Relaxed structures from a DFT study of an O vacancy near the interface of monoclinic HfO2(001) on amorphous SiO2

They can include metastable forms and reference structures, such as a clean host or a free molecule. Learned potentials proposed many of the starting structures, and made any amorphous part.

A periodic cell (Hf100O355Si78), relaxed in HSE06:
533
Lattice="11.5873 11.5557 0 -11.3424 11.5557 0 0 0 26.6217" pbc="T T T"
O -0.961 1.821 0.112
O 0.516 4.067 0.056
O 2.877 8.578 0.145
O -3.523 8.839 0.113
O 7.925 8.813 0.107
O -8.01 11.318 0.101
O 3.448 11.305 0.088
O -0.84 13.383 0.109
O 0.656 15.631 0.057
O 2.998 20.195 0.092
O 1.128 6.716 0.182
O 1.301 18.288 0.213
O -5.192 15.716 0.308
O 6.277 15.703 0.309
O -1.819 5.298 0.531
O 0.596 9.305 0.509
O 2.91 13.841 0.517
O -8.552 13.854 0.511
O -1.7 16.851 0.528
O 0.711 20.861 0.521
O -3.882 11.811 0.624
O 7.579 11.801 0.637
Hf -5.771 11.404 0.677
Hf 5.687 11.401 0.688
O -6.004 7.016 0.759
O 5.385 6.94 0.921
Hf 3.674 18.339 0.948
Hf -1.458 9.013 0.975
Hf -1.35 20.567 0.98
Hf 3.477 6.703 1.087
Hf 0.792 2.234 1.227
Hf -3.711 4.49 1.248
Hf 0.911 13.784 1.225
Hf -3.585 16.041 1.247
Hf -2.214 12.343 1.408
Hf 9.248 12.346 1.412
Hf 4.848 14.748 1.392
Hf -6.607 14.759 1.391
Hf 0.128 5.575 1.578
Hf -9.059 10.097 1.555
Hf 2.416 10.089 1.561
Hf 0.254 17.14 1.589
Hf -4.64 7.993 1.68
Hf 6.804 7.98 1.685
O -10.145 11.871 1.779
O 1.323 11.866 1.781
O -3.027 14.241 1.812
O 8.437 14.246 1.812
O 3.74 16.46 1.761
O -5.611 9.731 1.889
O 5.846 9.721 1.887
O -0.817 7.352 2.01
O -0.715 18.907 2.007
O -1.334 10.69 2.401
O 10.13 10.691 2.402
O -5.877 13.003 2.367
O 5.6 13.011 2.367
O 0.911 3.783 2.549
O -3.712 6.168 2.464
O 1.034 15.33 2.545
O -3.596 17.718 2.461
O -8.179 8.356 2.568
O 3.3 8.378 2.611
O -0.637 1.749 2.74
O 1.787 6.285 2.742
O -2.84 8.666 2.72
O 8.61 8.669 2.718
O -0.516 13.3 2.74
O -7.61 10.963 2.787
O 3.867 10.974 2.781
O -5.035 15.567 2.821
O 6.43 15.58 2.826
O 1.798 17.826 2.826
O -1.119 5.124 3.236
O -7.771 14.442 3.206
O 3.668 14.412 3.228
O -1.014 16.673 3.232
O 1.249 9.737 3.27
O -3.195 12.113 3.283
O 8.28 12.124 3.292
O 1.375 21.297 3.277
O -5.574 7.583 3.492
O 5.941 7.617 3.545
Hf 2.644 4.612 3.692
Hf -1.961 6.972 3.712
Hf -6.627 9.352 3.746
Hf -11.123 11.56 3.655
Hf 0.343 11.557 3.654
Hf -4.191 13.846 3.687
Hf 7.272 13.852 3.69
Hf 2.746 16.177 3.697
Hf -1.851 18.526 3.711
Hf 4.848 9.36 3.76
Hf -7.363 12.617 4.02
Hf 4.098 12.615 4.034
Hf 1.787 7.939 4.144
Hf -2.794 10.301 4.099
Hf 8.671 10.303 4.1
Hf 1.892 19.488 4.133
Hf -0.6 3.353 4.162
Hf -5.145 5.693 4.178
Hf -0.481 14.909 4.158
Hf -5.032 17.249 4.165
O 2.064 12.347 4.414
O -9.4 12.366 4.397
O -2.606 3.047 4.508
O 4.317 5.41 4.472
O -4.806 10.03 4.459
O 6.661 10.067 4.455
O -2.484 14.594 4.508
O 4.447 16.948 4.481
O -0.223 7.557 4.562
O -0.117 19.117 4.566
O -0.916 10.558 5.047
O 10.55 10.556 5.048
O -5.477 12.876 5.034
O 5.989 12.883 5.04
O 1.3 3.633 5.108
O -3.243 5.938 5.118
O 1.431 15.198 5.103
O -3.128 17.489 5.113
O -7.819 8.257 5.159
O 3.656 8.257 5.178
O -0.307 1.465 5.336
O -7.083 10.73 5.345
O -0.184 13.026 5.338
O 2.058 6.092 5.402
O -2.499 8.386 5.371
O 4.383 10.731 5.354
O -4.738 15.337 5.38
O 6.731 15.342 5.387
O 2.193 17.636 5.415
O -2.389 19.944 5.37
O 1.372 8.984 5.915
O -3.181 11.302 5.922
O 8.289 11.3 5.93
O -7.742 13.614 5.887
O 3.721 13.609 5.903
O 1.488 20.525 5.922
O -0.966 4.391 5.958
O -0.843 15.941 5.957
O -5.504 6.598 6.05
O 5.956 6.576 6.059
Hf 1.6 1.747 6.28
Hf -2.979 4.061 6.347
Hf -0.603 8.625 6.34
Hf -5.179 10.965 6.292
Hf 6.291 10.971 6.298
Hf 1.72 13.298 6.285
Hf -2.861 15.616 6.342
Hf -0.489 20.179 6.341
Hf 3.928 6.365 6.378
Hf 4.055 17.918 6.376
Hf -8.356 9.66 6.743
Hf -1.435 11.979 6.711
Hf 10.033 11.978 6.714
Hf -6.022 14.312 6.715
Hf 5.444 14.314 6.719
Hf 0.776 5.069 6.785
Hf -3.76 7.352 6.791
Hf 3.115 9.664 6.754
Hf 0.897 16.624 6.788
Hf -3.646 18.905 6.786
O -9.327 11.449 7.034
O 2.142 11.452 7.046
O 4.361 4.534 7.134
O -4.745 9.128 7.102
O 6.71 9.124 7.095
O -2.372 13.795 7.131
O 9.096 13.795 7.133
O 4.492 16.094 7.143
O -0.145 6.862 7.235
O -0.027 18.414 7.235
O -0.583 10.281 7.643
O -0.461 21.836 7.644
O 1.654 3.358 7.713
O -5.134 12.608 7.655
O 6.333 12.611 7.66
O 1.774 14.913 7.713
O -2.891 5.659 7.77
O -7.462 7.962 7.765
O 4.002 7.96 7.775
O -2.771 17.214 7.765
O 0.108 1.294 7.948
O -6.676 10.521 7.928
O 4.79 10.523 7.935
O 0.228 12.847 7.949
O 2.451 5.92 8.034
O -2.106 8.195 8.032
O -4.321 15.183 7.989
O 7.147 15.184 7.994
O 2.573 17.475 8.038
O -1.988 19.751 8.03
O 2.009 9.304 8.507
O -2.514 11.639 8.516
O 8.953 11.641 8.52
O -7.062 13.989 8.533
O 4.404 13.991 8.538
O 2.137 20.862 8.506
O -0.306 4.711 8.616
O -0.185 16.266 8.617
O -4.796 7.038 8.678
O 6.672 7.039 8.68
Hf -5.795 8.809 8.938
Hf 5.671 8.808 8.941
Hf -10.374 11.117 8.872
Hf 1.09 11.117 8.876
Hf -3.43 13.429 8.899
Hf 8.037 13.43 8.902
Hf 3.324 4.209 8.969
Hf 3.447 15.766 8.973
Hf -1.23 6.514 9.067
Hf -1.111 18.07 9.065
Hf -6.639 12.154 9.283
Hf 4.826 12.157 9.287
Hf 0.162 2.897 9.373
Hf -4.363 5.209 9.436
Hf -2.086 9.834 9.358
Hf 9.381 9.834 9.357
Hf 0.282 14.452 9.373
Hf -4.24 16.764 9.432
Hf 2.493 7.556 9.456
Hf 2.614 19.113 9.452
O -4.072 9.538 9.728
O 7.394 9.542 9.727
O -8.635 11.818 9.662
O 2.83 11.815 9.667
O -1.825 2.442 9.869
O 0.53 7.105 9.922
O -1.705 13.994 9.868
O -6.246 16.453 9.857
O 5.219 16.451 9.861
O 0.651 18.661 9.919
O -0.208 10.136 10.201
O -0.084 21.693 10.199
O 2.023 3.184 10.305
O -4.755 12.401 10.251
O 6.711 12.403 10.254
O 2.143 14.738 10.305
O -2.5 5.379 10.396
O -7.038 7.74 10.388
O 4.429 7.74 10.392
O -2.379 16.931 10.39
O 0.468 0.995 10.547
O -6.326 10.23 10.51
O 5.141 10.231 10.514
O 0.589 12.55 10.549
O -4.006 14.848 10.528
O 7.462 14.85 10.531
O 2.835 5.604 10.631
O 2.957 17.159 10.633
O -1.769 7.915 10.73
O -1.648 19.469 10.73
O 2.113 8.834 11.107
O -2.495 10.953 11.136
O 8.971 10.952 11.137
O -7.024 13.178 11.065
O 4.441 13.179 11.068
O 2.234 20.387 11.106
O -0.21 3.873 11.252
O -0.091 15.426 11.251
O -4.748 6.121 11.515
Hf -9.02 12.768 11.525
Hf 2.444 12.767 11.527
O -4.625 17.676 11.517
Hf -2.246 3.628 11.586
Hf 4.712 5.925 11.622
Hf -4.402 10.459 11.601
Hf 7.063 10.461 11.603
Hf -2.126 15.183 11.583
Hf 4.833 17.48 11.624
Hf 0.116 8.25 11.711
Hf 0.237 19.804 11.709
Hf -0.709 11.534 11.832
Hf 10.757 11.534 11.829
Hf -5.213 13.756 11.791
Hf 6.253 13.758 11.794
Hf -7.612 9.466 11.896
Hf 3.855 9.468 11.899
Hf 1.555 4.594 12.03
Hf 1.676 16.148 12.028
O -8.446 11.139 12.338
O 3.02 11.141 12.344
Hf -3.054 7.032 12.387
O -3.94 8.76 12.374
O 7.523 8.761 12.376
Hf -2.933 18.589 12.392
O -6.332 15.414 12.484
O 5.133 15.415 12.489
O 1.463 6.871 12.571
O 1.584 18.423 12.568
O -0.45 9.836 12.708
O -0.328 21.391 12.705
O 2.543 2.892 12.847
O -1.709 13.204 12.796
O 9.758 13.206 12.795
O 2.664 14.447 12.845
O -4.141 12.228 12.876
O 7.327 12.229 12.877
O -7.463 7.706 12.995
O 4.006 7.708 12.996
O -3.729 14.627 13.037
O 7.738 14.627 13.04
O -2.115 4.944 13.087
O -6.011 10.51 13.082
O 5.454 10.511 13.086
O -1.997 16.502 13.082
O -0.981 7.069 13.178
O -10.655 12.203 13.153
O 0.809 12.205 13.156
O -0.859 18.625 13.179
O 3.288 5.39 13.265
O 3.408 16.942 13.267
Si -7.343 14.668 13.541
Si 4.119 14.667 13.541
Si 2.718 6.881 13.586
O -6.565 13.159 13.6
O 4.902 13.16 13.598
Si -3.097 13.26 13.643
Si 8.371 13.261 13.643
O 0.591 16.331 13.648
Si 2.837 18.433 13.585
O 0.472 4.778 13.651
Si -0.879 5.58 13.937
Si -0.759 17.133 13.934
Si -6.314 11.61 14.231
Si 5.152 11.612 14.233
O 1.6 9.819 14.268
O 1.718 21.368 14.265
O -3.398 6.927 14.365
O -3.273 18.486 14.372
Si -10.648 11.27 14.463
Si 0.818 11.275 14.469
O 2.305 7.402 15.062
O -0.685 11.008 15.066
O 10.777 11.006 15.058
O -7.549 11.056 15.068
O 3.918 11.064 15.075
O -7.434 15.09 15.051
O 4.019 15.076 15.055
O 2.42 18.952 15.061
O -3.152 13.236 15.265
O 8.318 13.236 15.266
O -5.211 11.803 15.383
O 6.257 11.807 15.381
O -1.055 5.375 15.537
Si 1.616 8.794 15.535
O -0.939 16.921 15.532
Si 1.732 20.344 15.533
O -2.498 9.092 15.572
O 8.959 9.099 15.58
O -9.841 11.947 15.716
O 1.625 11.954 15.721
Si -3.245 7.65 15.777
Si -3.116 19.205 15.788
O 0.073 8.637 15.961
Si -1.11 9.759 16.019
O 0.188 20.192 15.96
Si -0.991 21.319 16.017
Si -4.457 12.937 16.233
Si 7.011 12.941 16.231
Si -8.573 11.114 16.297
Si 2.894 11.123 16.303
O 6.774 7.834 16.447
O -4.701 7.856 16.422
O -5.35 14.286 16.445
O 6.12 14.293 16.437
Si -6.741 15.132 16.495
Si 4.727 15.136 16.49
O -9.008 9.585 16.672
O 2.459 9.593 16.676
O 4.777 5.145 16.814
O 4.894 16.71 16.788
O -2.453 6.863 16.982
O -2.305 18.428 16.986
Si -1.219 5.831 17.076
Si -1.083 17.381 17.07
O -1.225 10.304 17.518
O 10.246 10.318 17.512
O -7.832 14.507 17.496
O 3.65 14.517 17.509
O 0.132 6.561 17.58
O -7.945 11.864 17.566
O 3.522 11.874 17.573
O 0.284 18.093 17.563
O -6.892 7.702 17.669
O 4.564 7.704 17.654
O -4.134 12.324 17.691
O 7.328 12.328 17.691
Si -5.383 8.311 17.795
Si 6.071 8.312 17.8
Si 4.185 6.15 17.942
O -5.147 9.896 17.888
O 6.311 9.898 17.871
Si 4.323 17.698 17.941
O 2.603 5.997 18.109
O 2.746 17.539 18.141
O -1.45 4.662 18.218
O -1.321 16.214 18.211
Si -8.282 13.236 18.363
Si 3.196 13.246 18.375
O 1.488 1.698 18.693
Si -4.43 11.083 18.718
Si 7.03 11.079 18.709
O 1.624 13.271 18.706
Si 1.19 6.365 18.775
Si 1.321 17.912 18.778
Si -1.398 10.583 19.083
Si 10.061 10.581 19.078
O -4.808 7.686 19.19
O 6.614 7.71 19.219
O 4.929 5.685 19.295
O 5.1 17.211 19.267
O -2.995 10.693 19.378
O 8.463 10.683 19.366
O -0.598 11.93 19.447
O 10.852 11.928 19.459
O 1.323 7.712 19.636
O 1.442 19.268 19.626
Si -0.755 4.371 19.687
O 0.651 5.174 19.723
O -7.382 13.281 19.683
O 4.1 13.286 19.694
Si -0.639 15.926 19.686
O 0.764 16.733 19.731
Si 0.38 1.461 19.853
O -0.715 9.389 19.944
O -5.511 11.401 19.872
O 5.952 11.391 19.866
Si 0.509 13.022 19.857
O -0.598 20.938 19.932
O -0.446 2.828 20
O -0.325 14.385 20.007
Si -5.322 6.428 20.062
Si 6.102 6.449 20.088
O -4.084 5.447 20.33
O -3.999 17.023 20.334
Si 0.731 8.914 20.508
O -9.647 10.117 20.456
O 1.825 10.118 20.461
Si 0.847 20.467 20.499
Si -6.531 12.349 20.679
Si 4.946 12.343 20.684
O -1.672 4.858 20.93
O -1.577 16.414 20.912
O -10.158 12.549 21.201
O 1.31 12.549 21.205
O -5.998 6.823 21.49
O 5.438 6.831 21.526
O -7.665 11.544 21.548
O -5.531 13.299 21.499
O 5.96 13.271 21.515
Si -3.035 16.576 21.549
Si -3.137 5.006 21.559
Si -9.268 11.23 21.584
Si 2.205 11.232 21.588
O 3.807 11.544 21.552
O -6.157 15.763 22.036
O 5.353 15.75 21.994
O 0.567 8.472 22.062
O -3.62 15.164 22.146
O 0.677 20.025 22.052
O 7.875 15.143 22.153
Si -5.116 14.567 22.381
Si 6.373 14.553 22.379
Si 5.021 5.713 22.621
Si 5.159 17.254 22.571
O -3.169 6.181 22.697
O -3.043 17.753 22.686
O -9.748 10.599 23.019
O 1.731 10.603 23.026
O 3.666 17.374 23.109
O 3.554 5.883 23.217
Si 0.77 9.325 23.419
Si 0.871 20.88 23.409
O -5.463 5.834 23.86
O -5.272 13.997 23.898
O 6.183 14.022 23.906
O -5.319 17.38 23.881
O -0.567 21.358 23.947
Si -4.068 6.598 23.996
O -0.664 9.801 23.966
Si -3.935 18.165 23.99
O 7.113 8.169 24.25
O -4.341 8.16 24.26
O -1.2 12.242 24.335
O 10.261 12.241 24.339
O -0.233 2.971 24.421
O 1.711 4.655 24.377
O -0.107 14.531 24.423
O 1.833 16.217 24.363
O -3.168 10.395 24.494
O 8.282 10.403 24.5
Si 3.218 5.138 24.625
O 1.371 8.408 24.607
O -7.801 12.952 24.591
O 3.657 12.975 24.593
Si 3.341 16.718 24.562
O 1.456 19.961 24.601
O -0.757 5.487 24.759
Si -1.644 10.752 24.805
Si 9.81 10.752 24.803
O -0.623 17.049 24.764
Si -6.524 13.95 24.895
Si 4.931 13.976 24.904
O -7.19 15.403 24.9
O 4.263 15.433 24.933
Si 0.326 4.344 25.069
Si 0.458 15.903 25.07
Si -0.366 1.599 25.214
Si -0.244 13.158 25.212
O -3.317 6.014 25.312
Si -4.18 9.408 25.296
Si 7.274 9.408 25.297
O -3.182 17.59 25.306
O -5.509 10.198 25.712
O 5.947 10.195 25.721
O -10.205 12.627 25.679
O 1.257 12.626 25.678
O 3.569 17.762 25.713
Si -1.776 6.207 25.779
Si -1.645 17.766 25.782
O 3.438 6.064 25.877
O -1.334 7.717 26.007
Si -8.571 12.642 25.986
Si 2.891 12.638 25.984
O -1.191 19.272 26.014
Si 1.386 8.2 26.204
Si 1.498 19.769 26.199
O 9.969 10.748 26.42
O -1.487 10.756 26.423
O -6.125 13.371 26.373
O 5.334 13.375 26.375
